Relaxed surfaces of MoNF (P63mc)

Miller indices refer to the conventional cell with roughly a = 2.9 Å, c = 9.8 Å. A slab's termination, or an adsorbate's site, needn't be the most stable one. Unless it was free, the lattice is the bulk crystal's, which may come from another functional.

A (0001) slab (4 F, 4 Mo and 4 N atoms), relaxed in r2SCAN+D4 with the first 6 atoms held:
12
Lattice="2.8849 0 0 -1.4425 2.4984 0 0 0 32.2993" pbc="T T F"
N 0 1.666 12.361
Mo 1.442 0.833 13.423
F 0 1.666 14.867
N 1.442 0.833 17.432
Mo 0 1.666 18.494
F 1.442 0.833 19.938
N 1.442 0.833 7.267
Mo 0 1.666 8.318
F 1.442 0.833 9.769
N 0 1.666 22.496
Mo 1.442 0.833 23.548
F 0 1.666 25.019
